Relaxed structures from a DFT study of Pt on Ta's site in Ta2O5 (C2/c)

They can include metastable forms and reference structures, such as a clean host or a free molecule. Learned potentials proposed many of the starting structures, and made any amorphous part.

A periodic cell (O50PtTa19, charge +1, net moment 2 μB), relaxed in DD-RSH-CAM:
70
Lattice="6.4114 -7.3006 0.0282 -7.7548 -2.4335 5.341 -5.068 -7.3006 -5.3974" pbc="T T T"
Ta -0.693 -13.42 -4.125
Ta -3.611 -10.953 -3.986
O -5.382 -6.727 -4.008
Pt -3.55 -6.044 -3.771
O -1.779 -10.052 -3.374
O -1.777 -14.942 -3.335
O 2.116 -11.876 -2.78
O -4.263 -9.469 -2.823
O -0.815 -12.396 -2.596
O -7.227 -10.009 -2.594
O -0.815 -7.555 -2.605
O -3.304 -11.811 -2.055
O 3.151 -9.395 -1.996
O -3.315 -6.922 -1.993
Ta -1.406 -10.931 -1.463
Ta -7.872 -8.528 -1.492
Ta -1.418 -6.075 -1.436
Ta -4.246 -13.294 -1.301
O -6.066 -12.774 -1.334
O 0.349 -10.266 -1.329
Ta -4.301 -8.533 -1.273
O -6.106 -7.893 -1.332
O 0.353 -5.418 -1.344
Ta 2.139 -10.936 -1.226
Ta 2.143 -6.066 -1.229
O -2.557 -14.315 -0.665
O -8.881 -11.831 -0.703
O -2.46 -9.404 -0.7
O -2.44 -4.533 -0.679
O 3.968 -6.968 -0.642
O -5.018 -14.951 -0.135
O -4.944 -10.005 -0.132
O 1.477 -7.542 -0.099
O -4.934 -5.132 -0.144
O 1.481 -2.596 -0.08
O -7.873 -14.35 0.064
O -1.494 -11.935 0.067
O -8.025 -9.495 0.084
O -1.462 -7.053 0.093
O -1.463 -2.176 0.116
O -3.967 -12.517 0.65
O -3.948 -7.65 0.638
O -3.949 -2.761 0.648
O -10.438 -9.995 0.653
O 2.447 -5.162 0.661
Ta -8.445 -11.014 1.228
Ta -2.103 -8.536 1.229
Ta -8.528 -6.08 1.199
Ta -2.119 -3.671 1.239
O -6.703 -11.645 1.342
O -0.322 -9.179 1.334
O -6.754 -6.759 1.279
O -0.327 -4.301 1.336
Ta -4.915 -10.942 1.436
Ta 1.452 -8.505 1.44
Ta -4.96 -6.13 1.373
O -3.114 -10.072 1.993
O -9.542 -7.629 1.989
O -3.138 -5.196 1.995
O -5.653 -4.632 2.483
O -5.598 -9.481 2.564
O 0.801 -7.05 2.606
O -8.552 -5.128 2.748
O -2.151 -7.549 2.763
O -4.628 -6.959 3.324
O -4.65 -2.121 3.334
Ta -2.786 -10.954 3.936
Ta -2.803 -6.087 3.914
O -1.006 -10.297 3.982
Ta -5.651 -3.672 3.992

A periodic cell (O50PtTa19, net moment 1 μB), relaxed in DD-RSH-CAM:
70
Lattice="6.4114 -7.3006 0.0282 -7.7548 -2.4335 5.341 -5.068 -7.3006 -5.3974" pbc="T T T"
Ta -0.673 -13.441 -4.13
Ta -3.616 -10.956 -3.996
O -5.369 -6.76 -4.038
Pt -3.526 -6.085 -3.802
O -1.777 -14.938 -3.368
O -1.799 -10.063 -3.372
O 2.13 -11.915 -2.783
O -4.276 -9.489 -2.811
O -0.807 -12.411 -2.596
O -7.215 -9.997 -2.613
O -0.818 -7.547 -2.586
O -3.305 -11.825 -2.046
O 3.122 -9.404 -2.011
O -3.297 -6.943 -2.006
Ta -1.419 -10.934 -1.486
Ta -7.859 -8.523 -1.493
O -6.089 -7.858 -1.374
Ta -1.428 -6.074 -1.429
Ta -4.248 -13.306 -1.294
O -6.064 -12.784 -1.324
O 0.343 -10.28 -1.342
Ta -4.304 -8.525 -1.274
O 0.345 -5.417 -1.337
Ta 2.128 -10.955 -1.246
Ta 2.132 -6.068 -1.214
O -2.546 -14.31 -0.67
O -8.874 -11.843 -0.712
O -2.459 -9.402 -0.698
O -2.45 -4.535 -0.685
O 3.963 -6.971 -0.643
O -5.007 -14.987 -0.15
O -4.948 -9.993 -0.129
O 1.471 -7.548 -0.094
O -4.947 -5.114 -0.121
O 1.444 -2.686 -0.13
O -7.872 -14.361 0.071
O -1.511 -11.931 0.058
O -7.875 -9.471 0.062
O -1.474 -7.049 0.098
O -1.478 -2.182 0.091
O -10.362 -10.085 0.596
O -3.963 -7.625 0.649
O -3.958 -2.764 0.644
O -3.995 -12.526 0.652
O 2.444 -5.178 0.672
Ta -8.574 -10.931 1.197
Ta -2.135 -8.537 1.235
Ta -8.54 -6.083 1.189
Ta -2.122 -3.667 1.234
O -6.771 -11.592 1.31
O -0.339 -9.166 1.336
O -6.761 -6.734 1.298
O -0.34 -4.311 1.343
Ta -4.999 -10.957 1.424
Ta 1.448 -8.521 1.447
Ta -4.974 -6.08 1.423
O -3.136 -10.07 1.993
O -9.525 -7.648 1.969
O -3.123 -5.196 1.999
O -5.608 -9.484 2.577
O 0.799 -7.053 2.608
O -5.606 -4.615 2.569
O -8.568 -5.129 2.741
O -2.156 -7.551 2.769
O -4.621 -6.97 3.344
O -4.629 -2.102 3.326
Ta -2.806 -10.953 3.912
Ta -2.808 -6.085 3.93
O -1.028 -10.291 3.99
Ta -5.663 -3.61 4.11

A periodic cell (O50PtTa19, charge -1), relaxed in DD-RSH-CAM:
70
Lattice="6.4114 -7.3006 0.0282 -7.7548 -2.4335 5.341 -5.068 -7.3006 -5.3974" pbc="T T T"
Ta -0.655 -13.435 -4.143
O -5.348 -6.74 -4.068
Ta -3.622 -11.004 -3.94
Pt -3.511 -6.063 -3.816
O -1.759 -14.943 -3.38
O -1.795 -10.061 -3.37
O 2.138 -11.901 -2.793
O -4.276 -9.496 -2.801
O -0.781 -12.426 -2.602
O -7.203 -9.992 -2.626
O -0.817 -7.541 -2.592
O -3.281 -11.852 -2.03
O 3.122 -9.397 -2.008
O -3.296 -6.942 -2.007
Ta -1.48 -10.987 -1.486
Ta -7.859 -8.51 -1.484
O -6.1 -12.704 -1.382
O 0.316 -10.306 -1.361
O -6.076 -7.859 -1.378
Ta -1.443 -6.068 -1.436
Ta 2.094 -10.944 -1.254
Ta -4.295 -8.516 -1.277
O 0.341 -5.425 -1.339
Ta -4.357 -13.48 -1.188
Ta 2.131 -6.069 -1.215
O -2.429 -14.273 -0.679
O -8.87 -11.835 -0.709
O -2.461 -9.4 -0.689
O 3.972 -6.967 -0.653
O -2.454 -4.537 -0.695
O -4.955 -14.856 -0.135
O -4.948 -9.974 -0.117
O 1.481 -7.562 -0.106
O -4.947 -5.114 -0.12
O 1.467 -2.688 -0.076
O -7.883 -14.343 0.062
O -1.473 -11.906 0.103
O -7.863 -9.477 0.06
O -1.468 -7.044 0.093
O -1.475 -2.177 0.089
O -10.345 -10.065 0.592
O -3.958 -2.769 0.635
O -3.963 -12.492 0.663
O -3.956 -7.618 0.653
O 2.45 -5.195 0.67
Ta -8.574 -10.937 1.201
Ta -2.127 -8.537 1.23
Ta -8.524 -6.079 1.186
Ta -2.132 -3.658 1.229
O -6.764 -11.591 1.308
O -0.336 -9.166 1.336
O -6.749 -6.74 1.316
O -0.349 -4.315 1.322
Ta -4.992 -10.956 1.418
Ta -4.97 -6.075 1.43
Ta 1.451 -8.504 1.46
O -3.127 -10.063 1.996
O -9.514 -7.635 1.96
O -3.132 -5.192 1.994
O -5.602 -9.481 2.576
O 0.806 -7.055 2.581
O -5.605 -4.621 2.59
O -8.558 -5.127 2.748
O -2.15 -7.543 2.763
O -4.628 -6.974 3.337
O -4.619 -2.109 3.329
Ta -2.802 -10.956 3.909
Ta -2.797 -6.066 3.923
O -1.024 -10.291 4
Ta -5.663 -3.62 4.143

A periodic cell (O50PtTa19, charge -3), relaxed in DD-RSH-CAM:
70
Lattice="6.4114 -7.3006 0.0282 -7.7548 -2.4335 5.341 -5.068 -7.3006 -5.3974" pbc="T T T"
Ta -0.777 -13.484 -4.163
O -5.761 -7.143 -4.149
Ta -3.656 -11.02 -3.923
Pt -3.466 -6.189 -3.778
O -1.799 -10.086 -3.407
O -1.9 -14.957 -3.314
O 2.197 -11.963 -2.753
O -4.302 -9.513 -2.801
O -0.758 -12.456 -2.573
O -7.211 -9.964 -2.644
O -0.82 -7.583 -2.607
O -3.268 -11.858 -2.052
O 3.15 -9.4 -2.018
O -3.296 -7.031 -1.93
Ta -1.547 -6.076 -1.565
Ta -1.441 -11.003 -1.537
Ta -7.881 -8.504 -1.477
O 0.339 -10.271 -1.437
O -6.101 -7.874 -1.352
O -6.099 -12.738 -1.331
Ta 2.107 -10.955 -1.284
Ta -4.329 -8.563 -1.259
Ta 2.049 -6.067 -1.226
O 0.297 -5.498 -1.231
Ta -4.354 -13.534 -1.133
O -8.851 -11.881 -0.71
O -2.484 -9.413 -0.695
O 3.872 -6.969 -0.692
O -2.473 -4.552 -0.673
O -2.398 -14.243 -0.646
O -4.888 -14.898 -0.099
O -4.968 -10.007 -0.116
O 1.458 -7.599 -0.089
O -4.931 -5.083 -0.116
O 1.431 -2.712 -0.079
O -1.485 -2.222 0.031
O -7.886 -14.392 0.064
O -1.358 -11.799 0.089
O -7.858 -9.503 0.055
O -1.472 -7.044 0.085
O -10.287 -10.171 0.591
O -3.98 -7.624 0.649
O 2.351 -5.205 0.643
O -3.913 -12.477 0.673
O -3.968 -2.765 0.66
Ta -8.538 -10.982 1.178
Ta -2.105 -8.484 1.155
Ta -8.46 -5.962 1.198
Ta -2.148 -3.645 1.212
O -6.727 -11.633 1.305
O -0.363 -9.211 1.345
O -6.675 -6.675 1.256
Ta -4.936 -6.059 1.433
O -0.377 -4.319 1.355
Ta -4.965 -10.942 1.462
Ta 1.417 -8.528 1.476
O -3.177 -10.005 2.008
O -3.106 -5.189 2.01
O -9.017 -7.39 2.204
O -5.685 -9.492 2.555
O 0.741 -7.089 2.616
O -5.584 -4.616 2.609
O -8.464 -4.902 2.705
O -2.157 -7.551 2.752
O -4.652 -6.988 3.337
O -4.628 -2.128 3.368
Ta -2.771 -10.873 3.928
Ta -2.782 -6.118 3.929
O -0.995 -10.219 4.053
Ta -5.667 -3.639 4.18

A periodic cell (O50PtTa19, charge -2, net moment 1 μB), relaxed in DD-RSH-CAM:
70
Lattice="6.4114 -7.3006 0.0282 -7.7548 -2.4335 5.341 -5.068 -7.3006 -5.3974" pbc="T T T"
Ta -0.715 -13.459 -4.14
O -5.546 -6.932 -4.081
Ta -3.641 -11.011 -3.927
Pt -3.512 -6.137 -3.829
O -1.797 -10.071 -3.383
O -1.826 -14.957 -3.349
O 2.143 -11.929 -2.786
O -4.288 -9.497 -2.798
O -0.776 -12.441 -2.576
O -7.206 -9.983 -2.626
O -0.812 -7.558 -2.593
O -3.278 -11.849 -2.042
O 3.136 -9.408 -2.01
O -3.28 -6.981 -1.982
Ta -1.467 -11.002 -1.498
Ta -7.866 -8.511 -1.472
Ta -1.455 -6.066 -1.461
O -6.097 -12.717 -1.357
O 0.325 -10.295 -1.386
O -6.085 -7.869 -1.352
Ta 2.098 -10.96 -1.281
Ta -4.297 -8.525 -1.271
O 0.338 -5.441 -1.292
Ta -4.357 -13.513 -1.163
Ta 2.112 -6.073 -1.218
O -2.422 -14.269 -0.659
O -8.858 -11.863 -0.71
O -2.47 -9.402 -0.684
O 3.93 -6.971 -0.664
O -2.462 -4.548 -0.678
O -4.947 -14.892 -0.152
O -4.946 -9.987 -0.112
O 1.472 -7.581 -0.097
O -4.943 -5.109 -0.119
O 1.45 -2.7 -0.078
O -7.887 -14.368 0.072
O -1.44 -11.871 0.101
O -7.858 -9.494 0.064
O -1.465 -7.048 0.104
O -1.482 -2.195 0.073
O -10.31 -10.126 0.584
O -3.945 -12.499 0.67
O -3.962 -7.621 0.658
O 2.394 -5.197 0.658
O -3.962 -2.773 0.652
Ta -8.561 -10.962 1.202
Ta -2.117 -8.528 1.21
Ta -8.506 -6.056 1.214
Ta -2.149 -3.654 1.23
O -6.748 -11.614 1.307
O -0.347 -9.192 1.348
O -6.721 -6.722 1.313
O -0.366 -4.314 1.337
Ta -4.981 -10.959 1.433
Ta -4.957 -6.072 1.429
Ta 1.44 -8.518 1.469
O -3.147 -10.045 2.006
O -3.122 -5.197 2.005
O -9.322 -7.537 2.081
O -5.636 -9.493 2.57
O 0.78 -7.066 2.589
O -5.593 -4.624 2.597
O -8.508 -5.035 2.738
O -2.152 -7.553 2.765
O -4.632 -6.987 3.341
O -4.622 -2.122 3.349
Ta -2.786 -10.927 3.922
Ta -2.786 -6.092 3.935
O -1.012 -10.263 4.028
Ta -5.664 -3.634 4.16

A periodic cell (O50PtTa19, charge -3, net moment 2 μB), relaxed in DD-RSH-CAM:
70
Lattice="6.4114 -7.3006 0.0282 -7.7548 -2.4335 5.341 -5.068 -7.3006 -5.3974" pbc="T T T"
Ta -0.726 -13.45 -4.144
O -5.567 -6.932 -4.081
Ta -3.637 -11.004 -3.925
Pt -3.576 -6.136 -3.861
O -1.777 -10.079 -3.393
O -1.81 -14.956 -3.343
O 2.061 -11.793 -2.758
O -4.27 -9.477 -2.811
O -0.771 -12.435 -2.572
O -7.195 -9.987 -2.612
O -0.823 -7.566 -2.597
O -3.26 -11.801 -2.071
O 3.144 -9.377 -1.99
O -3.273 -7.013 -1.809
Ta -1.461 -11 -1.485
Ta -7.862 -8.51 -1.471
Ta -1.5 -6.089 -1.46
O -6.105 -12.662 -1.399
O 0.297 -10.255 -1.322
Ta -4.295 -8.529 -1.254
O -6.084 -7.866 -1.342
O 0.32 -5.461 -1.309
Ta -4.371 -13.491 -1.202
Ta 2.081 -10.928 -1.24
Ta 2.094 -6.074 -1.22
O -2.433 -14.274 -0.665
O -8.827 -11.882 -0.749
O -2.462 -9.414 -0.669
O 3.936 -6.971 -0.667
O -2.465 -4.535 -0.672
O -5.01 -14.885 -0.345
O -4.934 -10.002 -0.095
O 1.483 -7.596 -0.117
O -4.943 -5.117 -0.108
O 1.458 -2.723 -0.101
O -7.88 -14.363 0.071
O -1.457 -11.894 0.1
O -7.842 -9.49 0.064
O -1.438 -7.045 0.127
O -1.477 -2.192 0.082
O -10.243 -10.232 0.525
O 2.389 -5.199 0.646
O -3.96 -12.521 0.663
O -3.962 -7.649 0.701
O -3.943 -2.752 0.712
Ta -8.561 -10.971 1.192
Ta -2.116 -8.532 1.211
Ta -8.527 -6.081 1.217
Ta -2.151 -3.655 1.238
O -6.733 -11.628 1.293
O -6.735 -6.737 1.314
O -0.36 -4.303 1.334
Ta -4.981 -10.977 1.443
O -0.339 -9.193 1.364
Ta -4.966 -6.085 1.438
Ta 1.437 -8.497 1.477
O -3.125 -10.057 2.012
O -3.11 -5.212 1.992
O -9.36 -7.556 2.068
O 0.81 -7.001 2.514
O -5.629 -9.495 2.566
O -5.578 -4.641 2.58
O -8.527 -5.065 2.744
O -2.138 -7.567 2.772
O -4.633 -6.996 3.34
O -4.625 -2.108 3.346
Ta -2.79 -10.93 3.922
Ta -2.768 -6.096 3.925
O -1.004 -10.29 4.016
Ta -5.648 -3.649 4.157

A periodic cell (O50PtTa19, charge +3), relaxed in HSE06:
70
Lattice="6.4114 -7.3006 0.0282 -7.7548 -2.4335 5.341 -5.068 -7.3006 -5.3974" pbc="T T T"
Ta -0.908 -13.293 -4.133
O -5.291 -6.813 -4.101
Ta -3.662 -10.866 -3.95
Pt -3.519 -6.057 -3.786
O -1.771 -14.925 -3.359
O -1.766 -10.074 -3.363
O 2.102 -11.873 -2.835
O -4.249 -9.391 -2.838
O -7.199 -10.006 -2.573
O -0.898 -7.554 -2.562
O -0.766 -12.426 -2.547
O -3.301 -6.899 -2.064
O -3.291 -11.794 -2.05
O 3.136 -9.397 -1.997
Ta -7.885 -8.523 -1.501
Ta -1.41 -10.894 -1.435
O -6.112 -7.834 -1.35
Ta -1.319 -6.023 -1.394
Ta -4.248 -13.287 -1.331
O -6.066 -12.733 -1.339
O 0.35 -10.24 -1.311
Ta 2.181 -6.103 -1.305
O 0.407 -5.34 -1.313
Ta 2.122 -10.962 -1.224
Ta -4.42 -8.693 -1.12
O -2.575 -14.306 -0.666
O -8.881 -11.826 -0.69
O -2.484 -9.4 -0.687
O 3.963 -6.954 -0.672
O -2.441 -4.539 -0.697
O -5.056 -10.148 -0.188
O -4.933 -5.18 -0.192
O -4.933 -14.982 -0.146
O 1.47 -7.543 -0.137
O 1.473 -2.594 -0.102
O -7.791 -14.38 0.08
O -1.483 -11.925 0.09
O -8.023 -9.473 0.105
O -1.455 -7.041 0.12
O -1.449 -2.164 0.126
O -10.406 -9.989 0.643
O -3.976 -7.677 0.609
O -3.95 -2.779 0.638
O -3.973 -12.544 0.657
O 2.487 -5.163 0.717
Ta -8.455 -11.017 1.237
Ta -2.087 -8.531 1.238
Ta -8.505 -6.079 1.206
Ta -2.129 -3.661 1.246
O -0.327 -9.225 1.324
O -6.745 -6.798 1.29
O -0.333 -4.315 1.347
O -6.727 -11.672 1.4
Ta 1.437 -8.51 1.41
Ta -4.966 -6.121 1.389
Ta -4.908 -11.046 1.504
O -3.151 -10.081 1.973
O -9.54 -7.634 2.003
O -3.139 -5.203 1.996
O -5.651 -9.459 2.478
O -5.671 -4.609 2.459
O 0.789 -7.037 2.566
O -2.136 -7.558 2.786
O -8.535 -5.124 2.766
O -4.616 -6.958 3.327
O -4.63 -2.105 3.307
Ta -2.747 -10.939 3.946
Ta -2.779 -6.076 3.919
O -0.991 -10.232 4.017
Ta -5.632 -3.649 3.986

A periodic cell (O50PtTa19, charge +2, net moment 3 μB), relaxed in HSE06:
70
Lattice="6.4114 -7.3006 0.0282 -7.7548 -2.4335 5.341 -5.068 -7.3006 -5.3974" pbc="T T T"
Ta -0.894 -13.317 -4.141
O -5.301 -6.831 -4.077
Ta -3.656 -10.895 -3.947
Pt -3.547 -6.069 -3.804
O -1.774 -14.933 -3.359
O -1.771 -10.07 -3.363
O 2.097 -11.903 -2.815
O -4.28 -9.429 -2.839
O -0.775 -12.429 -2.563
O -7.207 -10.006 -2.582
O -0.791 -7.56 -2.573
O -3.286 -11.806 -2.047
O 3.143 -9.399 -2.002
O -3.301 -6.917 -2.006
Ta -7.866 -8.524 -1.492
Ta -1.408 -10.894 -1.431
O -6.092 -7.828 -1.375
Ta -1.408 -6.075 -1.421
Ta -4.236 -13.304 -1.309
O -6.059 -12.744 -1.328
O 0.355 -10.246 -1.327
Ta 2.125 -6.083 -1.293
O 0.353 -5.374 -1.346
Ta 2.143 -10.945 -1.243
Ta -4.317 -8.514 -1.238
O -2.536 -14.3 -0.684
O -8.882 -11.83 -0.698
O -2.455 -9.39 -0.697
O 3.961 -6.962 -0.663
O -2.444 -4.527 -0.683
O -4.962 -10.022 -0.169
O -4.946 -5.141 -0.155
O -5.037 -14.963 -0.146
O 1.466 -7.54 -0.118
O 1.472 -2.616 -0.092
O -7.809 -14.371 0.092
O -1.477 -11.924 0.093
O -7.999 -9.48 0.096
O -1.451 -7.043 0.123
O -1.447 -2.17 0.133
O -3.968 -12.539 0.649
O -3.952 -7.651 0.643
O -3.95 -2.774 0.647
O -10.42 -10.002 0.66
O 2.476 -5.183 0.712
Ta -8.443 -11.014 1.243
Ta -8.513 -6.088 1.205
Ta -2.125 -3.673 1.241
O -6.708 -11.673 1.34
O -0.329 -9.225 1.331
Ta -2.098 -8.535 1.252
O -6.748 -6.8 1.285
O -0.332 -4.334 1.35
Ta -4.911 -10.971 1.412
Ta 1.438 -8.522 1.42
Ta -4.967 -6.119 1.386
O -3.133 -10.08 1.978
O -9.563 -7.645 1.97
O -3.137 -5.205 2.009
O -5.643 -9.475 2.505
O -5.673 -4.617 2.484
O 0.789 -7.054 2.587
O -2.133 -7.559 2.797
O -8.537 -5.134 2.761
O -4.626 -6.962 3.35
O -4.641 -2.105 3.33
Ta -2.785 -10.95 3.946
Ta -2.785 -6.074 3.926
O -1.009 -10.256 4.018
Ta -5.647 -3.651 4.004

A periodic cell (O50PtTa19, charge +3, net moment 2 μB), relaxed in DD-RSH-CAM:
70
Lattice="6.4114 -7.3006 0.0282 -7.7548 -2.4335 5.341 -5.068 -7.3006 -5.3974" pbc="T T T"
Ta -0.923 -13.282 -4.138
O -5.297 -6.797 -4.089
Ta -3.656 -10.855 -3.938
Pt -3.523 -6.025 -3.792
O -1.762 -10.055 -3.354
O -1.778 -14.912 -3.347
O 2.113 -11.87 -2.803
O -4.232 -9.392 -2.818
O -0.779 -12.41 -2.563
O -7.217 -9.992 -2.593
O -0.912 -7.533 -2.582
O -3.292 -11.797 -2.058
O 3.139 -9.405 -1.997
O -3.33 -6.896 -2.042
Ta -7.9 -8.529 -1.504
Ta -1.405 -10.896 -1.439
Ta -1.301 -6.008 -1.405
Ta -4.236 -13.287 -1.327
O -6.061 -12.769 -1.34
O 0.353 -10.263 -1.304
O -6.119 -7.874 -1.346
Ta 2.195 -6.111 -1.302
O 0.422 -5.357 -1.307
Ta 2.13 -10.96 -1.211
Ta -4.438 -8.725 -1.098
O -2.571 -14.309 -0.663
O -8.875 -11.84 -0.686
O -2.491 -9.414 -0.679
O 3.967 -6.963 -0.665
O -2.435 -4.547 -0.685
O -4.951 -14.961 -0.159
O -5.06 -10.163 -0.168
O -4.917 -5.171 -0.169
O 1.487 -7.529 -0.116
O 1.49 -2.58 -0.078
O -7.807 -14.395 0.062
O -1.492 -11.931 0.071
O -8.04 -9.49 0.087
O -1.468 -7.047 0.087
O -1.457 -2.178 0.101
O -10.407 -9.984 0.634
O -3.983 -7.681 0.594
O -3.947 -2.771 0.637
O -3.971 -12.538 0.651
O 2.488 -5.154 0.714
Ta -8.445 -11.009 1.238
Ta -2.09 -8.525 1.221
Ta -8.507 -6.075 1.192
Ta -2.132 -3.654 1.24
O -0.328 -9.191 1.317
O -6.744 -6.768 1.287
O -6.722 -11.656 1.404
Ta 1.438 -8.501 1.417
Ta -4.957 -6.122 1.389
O -0.331 -4.277 1.351
Ta -4.902 -11.056 1.516
O -3.152 -10.072 1.977
O -9.54 -7.621 2.015
O -3.139 -5.197 2.003
O -5.642 -9.481 2.501
O -5.658 -4.628 2.47
O 0.802 -7.045 2.581
O -8.549 -5.112 2.739
O -2.151 -7.547 2.757
O -4.611 -6.972 3.32
O -4.637 -2.116 3.306
Ta -2.745 -10.944 3.936
Ta -2.775 -6.084 3.91
O -0.983 -10.275 4.01
Ta -5.623 -3.672 3.983

A periodic cell (O50PtTa19, charge +2, net moment 3 μB), relaxed in DD-RSH-CAM:
70
Lattice="6.4114 -7.3006 0.0282 -7.7548 -2.4335 5.341 -5.068 -7.3006 -5.3974" pbc="T T T"
Ta -0.919 -13.305 -4.151
O -5.317 -6.818 -4.065
Ta -3.653 -10.885 -3.943
Pt -3.537 -6.047 -3.77
O -1.769 -10.06 -3.362
O -1.781 -14.923 -3.346
O 2.11 -11.895 -2.784
O -4.263 -9.43 -2.823
O -0.795 -12.419 -2.58
O -7.227 -9.995 -2.599
O -0.807 -7.558 -2.597
O -3.289 -11.805 -2.06
O 3.148 -9.4 -2.005
O -3.303 -6.921 -1.997
Ta -7.875 -8.53 -1.494
Ta -1.406 -10.895 -1.437
O -6.096 -7.867 -1.37
Ta -1.416 -6.083 -1.433
Ta -4.232 -13.297 -1.309
O -6.057 -12.777 -1.327
O 0.354 -10.272 -1.323
Ta 2.123 -6.091 -1.293
O 0.352 -5.409 -1.349
Ta 2.148 -10.943 -1.232
Ta -4.313 -8.518 -1.234
O -2.551 -14.311 -0.674
O -8.88 -11.841 -0.695
O -2.454 -9.398 -0.693
O 3.959 -6.969 -0.656
O -2.444 -4.535 -0.672
O -5.032 -14.957 -0.134
O -4.944 -10.012 -0.149
O 1.482 -7.529 -0.098
O -4.927 -5.133 -0.135
O 1.489 -2.596 -0.071
O -7.828 -14.381 0.074
O -1.491 -11.934 0.071
O -8.019 -9.493 0.08
O -1.462 -7.051 0.105
O -1.462 -2.18 0.115
O -3.965 -12.534 0.638
O -10.413 -9.992 0.648
O -3.949 -7.648 0.641
O -3.949 -2.764 0.647
O 2.469 -5.174 0.703
Ta -8.425 -11.018 1.234
Ta -2.098 -8.529 1.242
Ta -8.516 -6.085 1.199
Ta -2.129 -3.667 1.236
O -6.696 -11.653 1.339
O -0.328 -9.195 1.331
O -6.748 -6.773 1.279
Ta -4.899 -10.967 1.418
Ta 1.438 -8.516 1.427
Ta -4.963 -6.124 1.385
O -0.331 -4.295 1.352
O -3.13 -10.072 1.983
O -9.553 -7.63 1.989
O -3.135 -5.201 2.02
O -5.628 -9.487 2.517
O -5.66 -4.634 2.491
O 0.804 -7.059 2.605
O -8.549 -5.121 2.742
O -2.144 -7.556 2.779
O -4.628 -6.973 3.341
O -4.648 -2.116 3.325
Ta -2.786 -10.956 3.939
Ta -2.784 -6.083 3.916
O -1.004 -10.293 4.012
Ta -5.642 -3.667 3.992
